Relaxed point defects in Ir3Si2 (P-3m1)

Each is one defect in a periodic cell, named by the atoms that it adds and removes. Nearby atoms may have rearranged, and its site needn't be the most stable one. Unless it was free, the lattice is the bulk crystal's, which may come from another functional.

One interstitial Si atom (Ir42Si29), relaxed in r2SCAN with the lattice free:
71
Lattice="2.0001 -10.393 0 6.0004 17.3217 0 6.0004 17.3217 10.2496" pbc="T T T"
Ir 2.016 -3.443 0.003
Ir 4.005 -0.017 0.011
Ir 1.988 3.471 0.003
Ir 5.987 3.483 0.011
Ir 4.014 6.919 0.003
Ir 6.027 10.409 0.011
Ir 6.006 17.328 0.041
Si 4.041 -2.323 1.024
Si 2.073 1.196 0.975
Si 3.971 4.605 1.024
Si 5.942 8.13 0.975
Si 4.006 11.554 1.038
Si 8.006 11.594 1.024
Si 6.003 14.943 0.975
Ir 1.993 -1.144 1.674
Ir 4.016 2.313 1.685
Ir 2.006 5.78 1.667
Ir 6.017 5.789 1.674
Ir 8.009 9.231 1.674
Ir 4.004 9.254 1.685
Ir 5.999 12.702 1.685
Si 6.006 17.328 2.559
Ir 4.009 -2.313 3.433
Ir 3.997 4.628 3.433
Ir 6.02 8.085 3.444
Ir 8.013 11.561 3.433
Ir 6.003 15.032 3.444
Ir 7.996 18.473 3.444
Ir 4.006 11.554 3.451
Si 4.041 2.336 4.094
Si 5.939 5.745 4.143
Si 3.971 9.264 4.094
Si 8.01 9.32 4.143
Si 6.007 12.668 4.094
Si 8.07 16.132 4.143
Si 8.006 23.102 4.08
Ir 6.024 3.47 5.115
Ir 4.007 6.958 5.107
Ir 5.997 10.384 5.115
Ir 7.986 13.853 5.107
Ir 6.006 17.328 5.078
Ir 9.998 17.344 5.115
Ir 8.026 20.78 5.107
Si 5.988 8.098 6.182
Si 8.006 11.549 6.17
Si 4.006 11.554 6.187
Si 6.009 14.998 6.182
Si 10.003 15.021 6.17
Si 8.023 18.495 6.182
Si 10.011 21.949 6.17
Ir 6.016 5.787 6.778
Ir 8.008 9.232 6.778
Ir 6.005 12.698 6.797
Ir 7.995 16.178 6.778
Ir 10.017 19.642 6.797
Ir 8.006 23.102 6.766
Ir 9.998 26.573 6.797
Ir 8.008 11.565 8.571
Ir 6.005 15.031 8.589
Ir 10.015 15.012 8.571
Ir 7.996 18.475 8.589
Ir 9.996 21.943 8.571
Ir 12.018 25.406 8.589
Ir 10.007 28.876 8.601
Si 8.004 9.265 9.185
Si 6.006 12.713 9.198
Si 8.025 16.165 9.185
Si 10.002 19.635 9.198
Si 8.006 23.102 9.181
Si 11.99 23.09 9.185
Si 10.011 26.564 9.198
